Relaxed point defects in CuLa15O24 (C2)

Each is one defect in a periodic cell, named by the atoms that it adds and removes. Nearby atoms may have rearranged, and its site needn't be the most stable one. Unless it was free, the lattice is the bulk crystal's, which may come from another functional.

O in place of one La atom (Cu2La29O49, charge +1, atomic moments summing to 1.7 μB), loosely relaxed in r2SCAN:
80
Lattice="7.874 0 -8.0157 -7.942 0 -8.0274 0 11.529 0" pbc="T T T"
O -0.165 11.216 -14.198
O -0.518 3.185 -14.054
O 0.539 6.261 -13.637
O -1.572 3.573 -13.371
La 0.307 1.161 -12.368
O -1.735 2.793 -12.184
O 1.723 8.328 -12.185
O -1.921 8.838 -12.188
O 2.23 11.392 -12.223
O 1.757 2.966 -11.971
La -0.34 7.156 -11.462
O -2.368 5.91 -11.413
O -0.254 0.234 -10.365
O 3.873 5.627 -10.352
O -4.026 11.449 -10.337
La 1.749 9.982 -10.238
O -4.068 2.953 -10.037
La -2.039 4.202 -9.996
La 5.931 4.194 -9.95
O 3.755 8.721 -9.951
La -2.031 10.021 -10.016
O 4.077 2.532 -9.868
La 2.171 4.075 -9.834
O 0.112 5.365 -9.845
O -3.815 8.379 -9.791
O -0.092 8.766 -9.823
La -5.74 9.866 -9.824
La -3.877 1.311 -8.317
O -5.784 5.323 -8.165
La 4.051 7.023 -8.25
O 2.065 11.158 -8.201
O -1.782 2.65 -8.088
O 5.786 5.552 -8.054
O -1.9 5.704 -8.104
O 6.173 8.434 -8.119
O 5.993 11.478 -8.146
La -0.025 0.994 -7.981
O 1.681 2.647 -7.992
Cu 0.007 5.694 -8.002
O -6.193 8.372 -7.975
O 1.893 5.693 -7.924
O -2.191 11.197 -7.879
O -6.043 11.479 -7.905
La 3.829 1.271 -7.808
La -4.079 7.054 -7.846
O -4.203 2.59 -6.265
O 3.757 8.328 -6.253
La -2.183 4.081 -6.245
O -0.112 5.351 -6.166
O 0.017 8.655 -6.155
La 5.662 9.855 -6.249
O 3.937 2.763 -6.121
La -5.848 4.253 -6.059
O -3.845 8.685 -6.146
La -5.945 9.777 -6.064
La 1.91 9.946 -6.054
La 2.072 4.11 -6.041
O 0.131 0.099 -5.766
O -4.011 5.594 -5.759
La -1.766 9.977 -5.784
O 3.926 11.375 -5.748
La 0.214 7.089 -4.418
O 1.748 2.577 -4.185
O -1.887 2.962 -4.199
O 2.264 5.671 -4.209
La 3.846 1.586 -4.105
La -3.914 1.611 -4.034
La -3.958 7.328 -4.008
La 3.935 7.4 -4.019
O -1.811 8.327 -3.853
O 1.845 8.771 -3.844
O -2.29 11.427 -3.843
La -0.226 1.333 -3.607
La 1.755 4.235 -2.296
O -0.129 5.85 -2.287
La -2.003 9.851 -2.028
O 0.113 11.135 -1.853
O -0.029 2.897 -1.845
La -0.062 6.71 -0.065
Cu 0.006 11.471 -0.016

O in place of one La atom (Cu2La29O49, charge -1), loosely relaxed in r2SCAN:
80
Lattice="7.874 0 -8.0157 -7.942 0 -8.0274 0 11.529 0" pbc="T T T"
O -0.264 3.405 -14.177
O -0.218 11.252 -14.217
La 1.883 9.837 -14.055
O 0.074 5.787 -13.726
O -0.45 4.463 -13.195
La 0.113 1.355 -12.397
O 2.196 11.412 -12.251
O 1.668 8.315 -12.231
O -1.932 8.822 -12.215
La 3.874 7.367 -12.055
O 1.82 2.954 -11.916
O -1.813 2.217 -11.578
La -0.375 7.127 -11.473
O -2.439 5.95 -11.338
O 3.827 5.642 -10.403
O -0.127 0.109 -10.309
La 1.688 10.019 -10.287
O -4.074 11.436 -10.31
La -2.027 4.065 -10.132
La -2.027 10.076 -10.063
La 5.888 4.19 -9.962
O 3.748 8.75 -9.988
O -4.179 2.997 -9.937
O 0.099 5.35 -9.856
O -0.152 8.721 -9.857
O 4.077 2.531 -9.849
La 2.161 4.075 -9.821
O -3.834 8.424 -9.788
La -5.77 9.864 -9.797
La -3.896 1.314 -8.313
La 3.986 7.057 -8.287
O 2.093 11.149 -8.183
O 5.961 11.481 -8.17
O -1.794 2.624 -8.094
O -5.819 5.389 -8.143
O 5.67 5.566 -8.095
O -1.899 5.694 -8.111
La 7.754 6.662 -8.066
O 6.15 8.438 -8.139
La -0.019 0.982 -8.034
O 1.675 2.652 -7.976
Cu -0.012 5.686 -8.013
Cu 7.842 11.491 -8.045
O 1.882 5.709 -7.926
La -4.085 7.064 -7.86
O -6.261 8.368 -7.941
O -2.183 11.191 -7.908
O -6.084 11.495 -7.914
La 3.836 1.289 -7.782
O -4.197 2.567 -6.261
La -2.182 4.085 -6.279
O 3.732 8.339 -6.26
La 5.658 9.854 -6.272
O -0.12 5.365 -6.168
O -3.864 8.735 -6.164
O 0.019 8.676 -6.169
O 3.937 2.785 -6.112
La 2.086 4.12 -6.032
La -5.847 4.229 -6.031
La 1.913 9.988 -6.047
O 0.123 0.115 -5.784
O -3.968 5.654 -5.779
La -1.779 10.003 -5.814
O 3.949 11.374 -5.737
La 0.191 7.108 -4.431
O 1.717 2.64 -4.177
O -1.912 2.972 -4.207
O 2.238 5.7 -4.202
La 3.94 1.612 -4.066
La -3.975 1.589 -4.034
La 3.916 7.411 -4.006
O -1.824 8.347 -3.888
O -2.295 11.422 -3.865
O 1.817 8.783 -3.836
La -0.231 1.364 -3.634
La 1.73 4.251 -2.281
O -0.175 5.881 -2.282
La -2.02 9.859 -2.052
O -0.07 2.906 -1.86
O 0.087 11.156 -1.87

O in place of one La atom (Cu2La29O49, charge -5), loosely relaxed in r2SCAN:
80
Lattice="7.874 0 -8.0157 -7.942 0 -8.0274 0 11.529 0" pbc="T T T"
La -0.041 6.677 -15.977
Cu -0.05 11.428 -16.021
O 0.093 2.862 -14.168
O -0.168 11.057 -14.188
La 1.925 4.214 -13.98
La -1.779 4.158 -13.739
O 0.212 5.864 -13.711
La 0.189 1.305 -12.453
O -2.262 5.874 -12.353
O 1.756 8.31 -12.207
O -1.892 8.842 -12.183
O 2.306 11.376 -12.241
O -1.843 2.287 -12.142
La -3.981 1.621 -11.957
O 1.866 2.947 -11.798
La -3.999 7.242 -11.839
La -0.318 7.029 -11.606
O -0.086 0.127 -10.275
O 3.896 5.65 -10.33
La 1.748 9.981 -10.291
O -3.964 11.402 -10.324
O -4.308 5.906 -10.048
La -1.929 10.037 -10.041
O -4.417 2.672 -9.863
O -0.037 8.715 -9.901
O 3.808 8.713 -9.928
O 4.151 2.539 -9.8
La 2.136 4.112 -9.792
O 0.253 5.575 -9.846
La -5.676 9.868 -9.79
O -3.714 8.573 -9.713
La -3.831 1.308 -8.24
La 4.053 7.017 -8.226
O 2.199 11.134 -8.185
La -4.021 6.86 -8.064
O 6.147 8.388 -8.079
O 5.992 11.45 -8.118
La -0.014 0.968 -8.019
O 1.74 2.609 -7.976
O -6.018 5.262 -8.019
Cu 0.043 5.782 -8.008
O -1.793 5.93 -8.017
O -6.217 8.369 -7.989
O -1.741 2.452 -7.852
O 5.765 5.353 -7.875
O 1.966 5.707 -7.874
O -2.088 11.1 -7.864
O -6.034 11.44 -7.882
La 3.856 1.288 -7.773
La -2.191 4.112 -6.374
O 3.712 8.351 -6.303
O -4.166 2.53 -6.192
O 4.078 2.971 -6.168
O -0.108 5.345 -6.17
O 0.058 8.658 -6.161
La 5.634 9.817 -6.202
O -3.799 8.782 -6.069
La 1.979 4.078 -6.026
La -5.894 9.775 -6.038
La 1.947 9.968 -6.01
La -1.746 9.985 -5.779
O 0.176 0.092 -5.744
O -3.928 5.646 -5.749
O 3.935 11.413 -5.718
O 2.159 5.695 -4.381
La 0.223 7.08 -4.425
O 1.742 2.591 -4.234
O -1.867 3.017 -4.221
La -3.956 7.333 -4.076
La -3.931 1.632 -4.013
O -1.789 8.343 -3.846
O 1.819 8.79 -3.808
O -2.257 11.424 -3.795
La -0.193 1.393 -3.582
O -0.172 5.936 -2.257
La 1.936 4.347 -2.231
La -1.903 4.231 -2.024
La -1.966 9.824 -2.007
O -0.09 2.92 -1.886
O 0.131 11.142 -1.833

O in place of one La atom (Cu2La29O49, charge -4, atomic moments summing to 0.8 μB), loosely relaxed in r2SCAN:
80
Lattice="7.874 0 -8.0157 -7.942 0 -8.0274 0 11.529 0" pbc="T T T"
La -0.038 6.7 -16.009
Cu -0.059 11.435 -16.024
O 0.094 2.877 -14.2
O -0.166 11.058 -14.189
La -1.779 4.156 -13.734
O 0.18 5.859 -13.74
La 0.192 1.316 -12.468
O -1.844 2.28 -12.172
O -2.295 5.838 -12.245
O 1.754 8.313 -12.208
O -1.919 8.811 -12.179
O 2.301 11.384 -12.246
La -3.984 1.605 -11.969
La -4.001 7.292 -11.901
O 1.867 2.986 -11.831
La -0.31 7.027 -11.597
O -0.106 0.12 -10.283
O 3.903 5.652 -10.321
La 1.74 9.987 -10.292
O -3.965 11.382 -10.318
O -4.091 5.723 -10.014
La 5.888 9.842 -10.019
La -1.945 10.015 -10.034
O -4.474 2.635 -9.875
O -0.049 8.705 -9.905
O 3.797 8.711 -9.925
O 4.143 2.543 -9.81
La 2.135 4.115 -9.793
O 0.27 5.6 -9.828
O -3.755 8.508 -9.755
La -5.694 9.87 -9.785
La -3.835 1.299 -8.231
La 4.061 7.027 -8.229
O 2.186 11.134 -8.18
O -5.928 5.353 -8.102
O 6.148 8.399 -8.081
O 5.984 11.455 -8.115
La -0.026 0.96 -8.017
O 1.731 2.615 -7.968
Cu 0.056 5.809 -7.996
O -1.775 5.992 -7.986
La -3.975 6.936 -7.964
O -6.188 8.372 -7.973
O 5.765 5.368 -7.869
O 1.97 5.719 -7.868
O -2.096 11.08 -7.867
O -6.045 11.434 -7.881
La 3.848 1.294 -7.773
O -1.747 2.44 -7.837
La -2.185 4.103 -6.371
O 3.73 8.316 -6.256
O -4.175 2.558 -6.204
O 4.075 2.981 -6.163
O -0.102 5.361 -6.157
O 0.052 8.661 -6.155
La 5.64 9.83 -6.201
O -3.788 8.745 -6.105
La 1.989 4.092 -6.022
La -5.952 4.225 -6.018
La -5.892 9.785 -6.034
La 1.95 9.959 -6.015
O -3.925 5.659 -5.762
La -1.748 9.993 -5.774
O 0.182 0.078 -5.739
O 3.928 11.406 -5.729
La 0.219 7.088 -4.412
O 2.169 5.693 -4.312
O 1.73 2.604 -4.234
O -1.877 3.027 -4.219
La -3.965 7.334 -4.059
La -3.938 1.64 -4.029
O -1.797 8.348 -3.84
O 1.829 8.777 -3.807
O -2.259 11.43 -3.803
La -0.21 1.389 -3.61
La 1.883 4.271 -2.254
O -0.175 5.917 -2.258
La -1.912 4.229 -2.007
O -0.068 2.925 -1.892
O 0.118 11.15 -1.838

O in place of one Cu atom (CuLa30O49, charge -1), loosely relaxed in r2SCAN:
80
Lattice="7.874 0 -8.0157 -7.942 0 -8.0274 0 11.529 0" pbc="T T T"
O -0.389 11.215 -14.187
O -0.005 2.955 -14.132
La -1.81 4.272 -13.783
O 0.1 5.898 -13.787
La 0.167 1.409 -12.385
O 1.749 8.337 -12.172
O -1.93 8.755 -12.221
O 2.149 11.463 -12.246
La -3.999 1.619 -12.025
La 3.893 1.626 -12.035
La -4.023 7.363 -11.992
La 3.91 7.382 -12.016
O -1.822 2.628 -11.842
O 1.818 3.039 -11.838
O -2.301 5.67 -11.833
La -0.254 7.113 -11.627
O -3.936 11.447 -10.387
O -0.204 0.126 -10.303
O 3.881 5.66 -10.298
La 1.726 10.027 -10.298
O -4.147 3.011 -9.951
La -2.056 4.131 -10.007
La -1.979 9.976 -10
O 0.086 5.394 -9.852
O -0.071 8.689 -9.915
O 3.781 8.758 -9.927
O 4.083 2.537 -9.789
La 2.175 4.108 -9.774
O -3.783 8.304 -9.801
La -5.748 9.945 -9.757
La -3.801 1.28 -8.25
La 4.01 7.078 -8.281
O -5.81 5.409 -8.186
O 2.098 11.166 -8.161
O -1.685 2.701 -8.081
O -1.928 5.753 -8.121
O 6.121 8.417 -8.086
La -0.029 0.967 -8.04
Cu -0.033 5.73 -8.003
La 7.863 6.736 -8.022
O 5.927 0.084 -7.948
O 1.717 2.655 -7.916
O 5.712 5.415 -7.864
O 1.861 5.729 -7.894
O -6.25 8.384 -7.944
O -2.064 11.147 -7.889
La 3.742 1.322 -7.753
La -4.105 7.076 -7.786
O -5.347 11.225 -7.783
O 7.366 11.502 -7.616
O -4.156 2.598 -6.223
La -2.244 4.118 -6.229
O -0.144 5.4 -6.154
O 3.707 8.291 -6.227
La 5.549 9.767 -6.222
O 4.078 2.995 -6.113
La -5.977 4.234 -6.054
O -3.835 8.715 -6.101
O 0.006 8.679 -6.116
La -5.933 9.883 -6.078
La 1.969 4.117 -5.993
La 1.872 9.991 -5.962
O 0.106 0.127 -5.805
La -1.793 10.013 -5.774
O -3.972 5.681 -5.732
O 3.897 11.418 -5.716
La 0.21 7.118 -4.374
O 1.767 2.582 -4.196
O -1.946 3.026 -4.178
O 2.252 5.642 -4.175
O 1.927 8.667 -3.857
O -1.797 8.359 -3.819
O -2.372 11.43 -3.829
La -0.228 1.298 -3.648
O 0.193 10.838 -2.502
O -0.193 5.86 -2.252
La 1.721 4.215 -2.248
La -1.952 4.185 -1.986
La -1.876 9.883 -2.034
O -0.076 2.893 -1.899

O in place of one Cu atom (CuLa30O49, charge -3), loosely relaxed in r2SCAN:
80
Lattice="7.874 0 -8.0157 -7.942 0 -8.0274 0 11.529 0" pbc="T T T"
O -0.176 11.342 -14.26
O 0.006 2.954 -14.163
La -1.796 4.255 -13.807
O 0.109 5.894 -13.813
O -0.374 10.464 -13.034
La 0.17 1.346 -12.39
O 1.771 8.311 -12.172
O -2.05 8.636 -12.2
O 2.272 11.488 -12.183
O -1.818 2.615 -11.858
O 1.84 3.061 -11.874
O -2.32 5.644 -11.869
La -0.282 7.161 -11.696
O -3.96 11.485 -10.41
O 3.915 5.667 -10.317
La 1.725 10.018 -10.303
O -0.163 0.184 -10.243
La -1.975 10.034 -10.143
O -4.147 3.038 -9.971
La -2.045 4.142 -10.046
O -0.107 8.722 -9.961
O 3.758 8.707 -9.96
O 0.08 5.43 -9.909
O 4.079 2.603 -9.833
La 2.176 4.144 -9.824
O -3.791 8.345 -9.807
La -5.743 9.961 -9.757
La -3.801 1.274 -8.276
La 4.039 7.109 -8.288
O 5.276 11.23 -8.321
O -5.793 5.419 -8.221
O -1.927 5.774 -8.164
O 2.002 11.15 -8.158
O -1.715 2.722 -8.108
Cu -0.032 5.758 -8.059
O 6.175 8.39 -8.135
La -0.034 0.983 -8.03
O 1.646 2.723 -7.98
O 5.736 5.412 -7.88
O 1.862 5.771 -7.937
O -6.246 8.396 -7.945
O -2.07 11.151 -7.936
La 3.738 1.269 -7.818
La -4.105 7.119 -7.808
O -5.336 11.234 -7.801
O -4.147 2.612 -6.26
La -2.238 4.141 -6.264
O 3.724 8.344 -6.276
La 5.641 9.931 -6.349
O -0.145 5.426 -6.207
O 0.036 8.691 -6.164
O 4.079 3.037 -6.123
La -5.982 4.227 -6.068
O -3.829 8.719 -6.126
La 1.974 4.135 -6.044
La -5.978 9.923 -6.046
La 1.906 10.006 -5.987
O 0.123 0.133 -5.795
O -3.971 5.675 -5.771
La -1.789 10.011 -5.813
O 3.903 11.464 -5.691
La 0.205 7.143 -4.415
O 1.76 2.611 -4.228
O -1.909 3.068 -4.206
O 2.231 5.649 -4.22
La 3.938 1.65 -4.037
La -3.957 1.657 -4.043
La -3.965 7.383 -4.031
La 3.923 7.402 -4.013
O -1.808 8.333 -3.918
O 1.914 8.689 -3.868
O -2.33 11.469 -3.927
La -0.218 1.299 -3.661
O 0.218 10.903 -2.449
La 1.73 4.246 -2.288
O -0.184 5.873 -2.288
La -1.953 4.206 -2.005
La -1.911 9.933 -2.041
O -0.058 2.917 -1.908
La 0.002 6.742 -0.028

O in place of one Cu atom (CuLa30O49, charge -2, atomic moments summing to 0.9 μB), loosely relaxed in r2SCAN:
80
Lattice="7.874 0 -8.0157 -7.942 0 -8.0274 0 11.529 0" pbc="T T T"
O -0.218 11.261 -14.189
O 0.006 2.933 -14.146
La -1.793 4.262 -13.805
O 0.115 5.893 -13.817
O -0.323 10.463 -13.005
La 0.171 1.412 -12.339
O -2.035 8.708 -12.255
O 1.786 8.303 -12.175
O 2.226 11.49 -12.186
O 1.827 3.055 -11.871
O -2.3 5.682 -11.877
O -1.816 2.632 -11.849
La -0.253 7.147 -11.696
O -3.956 11.496 -10.396
O -0.178 0.198 -10.25
O 3.912 5.65 -10.319
La 1.741 10.023 -10.294
La -1.987 10.057 -10.096
O -4.151 3.023 -9.969
La -2.061 4.163 -10.04
O -0.112 8.74 -10.006
O 3.757 8.712 -9.961
O 0.082 5.435 -9.905
O 4.075 2.584 -9.83
La 2.178 4.133 -9.812
O -3.766 8.363 -9.825
La -5.746 9.97 -9.754
La -3.81 1.293 -8.269
La 4.025 7.086 -8.309
O 5.33 11.247 -8.28
O -5.793 5.41 -8.228
O -1.92 5.779 -8.16
O 2.017 11.168 -8.159
O -1.74 2.722 -8.118
Cu -0.028 5.754 -8.052
O 6.152 8.38 -8.14
La -0.037 1.002 -8.029
O 1.671 2.712 -7.965
O -6.225 8.385 -7.954
O 5.738 5.403 -7.882
O 1.865 5.765 -7.941
O -2.084 11.169 -7.931
La 3.744 1.285 -7.809
La -4.089 7.091 -7.836
O -5.379 11.253 -7.779
La 5.54 9.892 -6.391
O -4.15 2.61 -6.256
La -2.235 4.137 -6.266
O 3.696 8.354 -6.297
O -0.136 5.421 -6.199
O 0.033 8.7 -6.157
O 4.088 3.021 -6.123
La -5.977 4.23 -6.08
O -3.807 8.695 -6.142
La -5.899 9.875 -6.062
La 1.983 4.13 -6.042
La 1.878 10.027 -5.974
O 0.107 0.144 -5.806
O -3.969 5.666 -5.78
La -1.795 10.017 -5.809
O 3.88 11.467 -5.696
La 0.207 7.149 -4.409
O 1.758 2.61 -4.23
O -1.917 3.049 -4.206
O 2.259 5.661 -4.219
La -3.961 1.654 -4.043
La 3.937 1.653 -4.031
La -3.948 7.37 -4.032
La 3.921 7.42 -4.024
O -1.803 8.336 -3.916
O 1.923 8.687 -3.861
O -2.349 11.467 -3.925
La -0.225 1.303 -3.676
O 0.223 10.882 -2.491
La 1.723 4.239 -2.288
O -0.186 5.861 -2.295
La -1.951 4.194 -1.999
La -1.907 9.933 -2.046
O -0.06 2.893 -1.908
La 0.003 6.746 -0.04

La in place of one O atom (Cu2La31O47, charge +3), loosely relaxed in r2SCAN:
80
Lattice="7.874 0 -8.0157 -7.942 0 -8.0274 0 11.529 0" pbc="T T T"
O -0.071 2.838 -14.233
La 1.923 4.247 -13.985
O 0.086 5.838 -13.728
La -1.87 4.419 -13.601
O 2.118 11.47 -12.25
La 0.212 1.441 -12.221
O 1.728 8.366 -12.184
O -1.883 8.809 -12.222
La -3.973 1.586 -11.996
La 3.938 1.6 -11.987
La -4.002 7.41 -11.993
La 3.873 7.395 -12.018
O -1.799 2.679 -11.836
O 1.811 3.002 -11.742
O -2.302 5.729 -11.745
La -0.24 7.13 -11.551
O -0.238 0.148 -10.294
O 3.846 5.688 -10.303
La 1.698 9.997 -10.273
O -4.011 11.432 -10.309
La -2.01 9.977 -9.98
O -4.155 2.969 -9.922
La -2.051 4.112 -9.944
O -0.095 8.702 -9.871
O 3.756 8.722 -9.877
O 0.112 5.36 -9.806
O -3.792 8.299 -9.797
La -5.743 9.854 -9.819
La 2.175 4.116 -9.694
O 4.376 2.542 -9.625
La 4.018 7.051 -8.252
La -3.94 1.267 -8.221
O 1.992 11.13 -8.163
O -1.814 2.631 -8.072
O -5.791 5.331 -8.133
O -1.908 5.721 -8.079
O 6.117 8.326 -8.076
Cu -7.797 11.295 -8.079
La -0.133 0.947 -8.007
La 6.659 2.237 -8.014
Cu -0.018 5.709 -7.958
La -7.921 6.675 -8.012
O 6.096 11.475 -7.975
O 1.66 2.612 -7.899
O 5.844 5.17 -7.94
O -6.194 8.351 -7.916
O 1.882 5.707 -7.844
La -4.072 7.032 -7.793
O -2.212 11.158 -7.845
O -5.95 11.393 -7.813
La 3.555 1.215 -7.725
O -4.202 2.552 -6.155
La -2.245 4.075 -6.248
O 3.78 8.326 -6.241
La 5.593 9.776 -6.244
O 4.177 2.937 -6.149
O -0.126 5.333 -6.117
O 0.015 8.647 -6.14
O -3.844 8.716 -6.112
La 1.996 4.095 -5.962
La -5.849 9.804 -6.031
La 1.879 9.936 -6.011
O 0.108 0.086 -5.771
La -1.782 9.969 -5.768
O -3.986 5.641 -5.689
O 3.928 11.398 -5.736
La 0.232 7.105 -4.418
O -1.888 2.972 -4.202
O 2.326 5.627 -4.164
O 1.792 2.569 -4.149
O 1.91 8.707 -3.867
O -1.81 8.301 -3.82
O -2.343 11.411 -3.833
La -0.206 1.249 -3.715
La 1.788 4.237 -2.255
La -2.005 4.478 -2.319
O -0.109 5.867 -2.279
O 0.145 10.986 -2.181
La -1.943 9.835 -2.028
O -0.115 2.88 -1.777

La in place of one O atom (Cu2La31O47, charge +5), loosely relaxed in r2SCAN:
80
Lattice="7.874 0 -8.0157 -7.942 0 -8.0274 0 11.529 0" pbc="T T T"
O -0.066 2.779 -14.241
La 1.918 4.214 -13.993
O 0.078 5.817 -13.718
La -1.869 4.419 -13.537
O 2.106 11.458 -12.283
La 0.199 1.446 -12.2
O 1.724 8.378 -12.204
O -1.894 8.805 -12.226
La -3.968 1.581 -12.004
La 3.929 1.576 -11.993
La -4.007 7.384 -11.991
La 3.848 7.361 -12.028
O -1.8 2.698 -11.826
O 1.822 2.989 -11.758
O -2.306 5.746 -11.718
La -0.237 7.12 -11.538
O -0.234 0.141 -10.274
O 3.845 5.705 -10.277
La 1.684 10.013 -10.269
O -4.014 11.415 -10.3
La 5.843 9.749 -10.045
La -1.986 9.972 -9.966
O -4.148 2.962 -9.935
La -2.048 4.127 -9.927
O -0.084 8.7 -9.872
O 3.731 8.711 -9.858
O 0.11 5.361 -9.802
O -3.793 8.283 -9.788
La -5.65 9.77 -9.809
O 4.337 2.561 -9.667
La 2.176 4.106 -9.705
La -3.886 1.306 -8.238
La 3.947 7.046 -8.243
O 1.993 11.138 -8.158
O -1.82 2.622 -8.08
O -5.79 5.329 -8.133
O -1.909 5.726 -8.068
O 6.086 8.291 -8.074
O 6.27 0.02 -7.955
La -0.127 0.945 -7.99
La 6.533 2.496 -8.018
O 5.97 4.971 -7.987
Cu -0.019 5.71 -7.955
La -7.916 6.64 -8.016
O 1.658 2.609 -7.898
O -6.201 8.363 -7.897
O -6.045 11.452 -7.865
O 1.877 5.711 -7.844
La -4.058 6.997 -7.777
O -2.216 11.16 -7.837
La 3.538 1.235 -7.747
La -2.24 4.068 -6.262
O -4.195 2.528 -6.162
O 4.182 2.945 -6.159
O 3.768 8.318 -6.225
La 5.581 9.731 -6.227
O -0.128 5.332 -6.114
O -3.849 8.705 -6.1
O 0.02 8.666 -6.134
La 1.99 4.094 -5.966
La -5.828 9.764 -6.009
La 1.88 9.955 -6.011
La -1.784 9.974 -5.766
O 3.971 11.394 -5.78
O 0.107 0.088 -5.736
O -3.981 5.62 -5.674
La 0.239 7.103 -4.433
O -1.865 2.948 -4.226
O 2.32 5.633 -4.169
O 1.792 2.562 -4.146
O -1.831 8.289 -3.801
O 1.895 8.75 -3.833
O -2.302 11.385 -3.781
La -0.225 1.308 -3.733
La -2 4.532 -2.415
La 1.791 4.238 -2.255
O -0.102 5.884 -2.301
O 0.148 11.026 -1.993
O -0.139 2.879 -1.8
Cu 0.179 11.469 -0.248

La in place of one O atom (Cu2La31O47, charge +4, atomic moments summing to 0.9 μB), loosely relaxed in r2SCAN:
80
Lattice="7.874 0 -8.0157 -7.942 0 -8.0274 0 11.529 0" pbc="T T T"
O -0.058 2.799 -14.222
La 1.923 4.229 -13.984
O 0.081 5.829 -13.718
La -1.864 4.411 -13.551
O 2.102 11.463 -12.271
La 0.204 1.448 -12.202
O 1.731 8.372 -12.194
O -1.884 8.814 -12.236
La -3.97 1.579 -11.998
La 3.933 1.587 -11.991
La -4.003 7.4 -11.992
La 3.86 7.376 -12.024
O -1.8 2.694 -11.825
O 1.817 3 -11.747
O -2.303 5.744 -11.723
La -0.236 7.126 -11.543
O -0.234 0.149 -10.274
O 3.852 5.709 -10.273
La 1.681 10.01 -10.273
O -4.012 11.419 -10.304
La -1.996 9.979 -9.973
O -4.154 2.966 -9.928
La -2.053 4.123 -9.926
O -0.091 8.701 -9.87
O 3.73 8.724 -9.858
O 0.111 5.359 -9.801
O -3.784 8.286 -9.791
La -5.686 9.796 -9.812
O 4.326 2.561 -9.666
La 2.185 4.108 -9.696
La 3.945 7.076 -8.256
La -3.917 1.287 -8.229
O 1.993 11.138 -8.158
O -1.818 2.627 -8.075
O -5.791 5.324 -8.132
O -1.908 5.724 -8.071
O 6.084 8.285 -8.072
O 6.197 0.012 -7.954
La -0.133 0.952 -7.991
La 6.584 2.425 -8.012
O 5.997 4.94 -7.978
Cu -0.019 5.709 -7.955
La -7.917 6.642 -8.018
O 1.662 2.611 -7.897
O -6.195 8.344 -7.907
O 1.879 5.717 -7.843
La -4.063 7.005 -7.788
O -2.216 11.158 -7.841
O -6.001 11.424 -7.833
La 3.555 1.224 -7.735
La -2.241 4.067 -6.257
O -4.199 2.544 -6.158
O 3.764 8.332 -6.237
La 5.576 9.764 -6.242
O 4.176 2.946 -6.148
O -0.128 5.331 -6.113
O -3.85 8.705 -6.108
O 0.012 8.661 -6.135
La 1.991 4.091 -5.965
La -5.838 9.781 -6.026
La 1.874 9.955 -6.006
La -1.788 9.974 -5.766
O 3.943 11.399 -5.751
O 0.101 0.088 -5.75
O -3.978 5.63 -5.675
La 0.239 7.108 -4.429
O -1.877 2.953 -4.216
O 2.329 5.631 -4.171
O 1.792 2.563 -4.15
O -1.825 8.296 -3.805
O 1.905 8.73 -3.849
O -2.328 11.391 -3.798
La -0.22 1.279 -3.719
La -1.996 4.513 -2.386
La 1.79 4.236 -2.259
O -0.102 5.881 -2.299
O 0.148 10.99 -2.082
La -1.993 9.788 -2.024
O -0.124 2.874 -1.806
Cu 0.175 11.411 -0.24

Cu in place of one O atom (Cu3La30O47, charge +1), loosely relaxed in r2SCAN:
80
Lattice="7.874 0 -8.0157 -7.942 0 -8.0274 0 11.529 0" pbc="T T T"
O -0.1 2.806 -14.264
O 0.091 5.825 -13.779
La -1.877 4.317 -13.739
O -1.835 8.834 -12.277
O 2.069 11.455 -12.284
La 0.162 1.435 -12.209
O 1.758 8.337 -12.207
La -4.013 1.617 -12.009
La 3.877 1.626 -12.027
La 3.916 7.346 -12.006
La -3.987 7.388 -12.05
O -1.829 2.655 -11.814
O 1.727 3.044 -11.827
O -2.3 5.702 -11.825
La -0.238 7.115 -11.616
O -0.213 0.137 -10.262
O 3.888 5.666 -10.279
La 1.721 10.006 -10.282
O -3.96 11.423 -10.341
La -2.081 4.148 -9.97
La 5.902 4.175 -9.95
La -1.975 9.965 -9.983
O -4.168 2.976 -9.915
O -0.066 8.688 -9.906
O 3.762 8.74 -9.927
O 4.041 2.545 -9.802
O 0.065 5.398 -9.833
O -3.751 8.269 -9.834
La -5.685 9.828 -9.842
La 2.15 4.14 -9.743
La 4.004 7.081 -8.257
La -3.885 1.267 -8.246
O -5.818 5.377 -8.162
O 2.081 11.172 -8.168
O -1.774 2.667 -8.068
O -1.951 5.733 -8.081
O 6.138 8.454 -8.082
O 6.109 0.124 -8.009
La -0.063 0.986 -7.991
Cu -0.044 5.732 -7.969
La 7.858 6.733 -8.013
O 1.679 2.66 -7.908
O 1.867 5.735 -7.862
O -6.186 8.357 -7.941
O -2.157 11.152 -7.861
O -5.831 11.361 -7.874
La 3.72 1.328 -7.761
O 5.704 5.435 -7.818
La -4.087 7.025 -7.798
Cu 6.944 1.533 -7.159
La 5.6 9.866 -6.262
O -4.199 2.573 -6.209
La -2.249 4.095 -6.206
O 3.797 8.396 -6.247
O 4.057 3.007 -6.084
La -5.991 4.226 -6.056
O -0.163 5.386 -6.112
O -3.829 8.725 -6.12
O 0.025 8.673 -6.107
La -5.841 9.804 -6.063
La 1.943 4.119 -5.973
La 1.896 9.988 -6.002
O 0.109 0.115 -5.774
O -4.024 5.638 -5.733
La -1.768 10.004 -5.747
O 3.931 11.441 -5.729
La 0.208 7.11 -4.366
O 1.748 2.58 -4.157
O 2.275 5.663 -4.163
O -1.948 3 -4.141
O 1.94 8.686 -3.878
O -1.807 8.359 -3.806
O -2.382 11.443 -3.832
La -0.243 1.305 -3.628
O 0.186 10.889 -2.272
La 1.707 4.21 -2.234
O -0.196 5.836 -2.226
La -1.969 9.896 -2.028
O -0.091 2.838 -1.807
Cu 0.253 11.451 -0.3
